Relaxed crystal structures

Sr2MnGaO5 (Ima2), relaxed in r2SCAN:
{"group": "Ima2", "cell": {"a": 16.417, "b": 5.465, "c": 5.332}, "sites": [["Sr", "8c", 0.1121, 0.0127, 0], ["Mn", "4a", 0, 0, 0.5024], ["Ga", "4b", 0.25, 0.5697, 0.9586], ["O", "4b", 0.25, 0.619, 0.6083], ["O", "8c", 0.0043, 0.7486, 0.7515], ["O", "8c", 0.1458, 0.0398, 0.5186]]}

NiFeGaO4 (Imma), relaxed in r2SCAN:
{"group": "Imma", "cell": {"a": 5.837, "b": 5.881, "c": 8.291}, "sites": [["Ni", "4c", 0.25, 0.25, 0.25], ["Fe", "4e", 0, 0.25, 0.6309], ["Ga", "4a", 0, 0, 0], ["O", "8h", 0, 0.0104, 0.2384], ["O", "8i", 0.231, 0.25, 0.0046]]}

NiFeGaO4 (P4122), relaxed in r2SCAN:
{"group": "P4_122", "cell": {"a": 5.877, "c": 8.303}, "sites": [["Ni", "4a", 0, 0.2483, 0], ["Fe", "4b", 0.5, 0.2389, 0], ["Ga", "4c", 0.2511, 0.2511, 0.375], ["O", "8d", 0.9913, 0.7469, 0.2526], ["O", "8d", 0.5099, 0.2553, 0.2433]]}

ZnFeGaO4 (Imma), relaxed in r2SCAN:
{"group": "Imma", "cell": {"a": 5.918, "b": 5.937, "c": 8.379}, "sites": [["Zn", "4e", 0, 0.25, 0.624], ["Fe", "4a", 0, 0, 0], ["Ga", "4c", 0.25, 0.25, 0.25], ["O", "8h", 0, 0.0244, 0.2413], ["O", "8i", 0.2304, 0.25, 0.013]]}
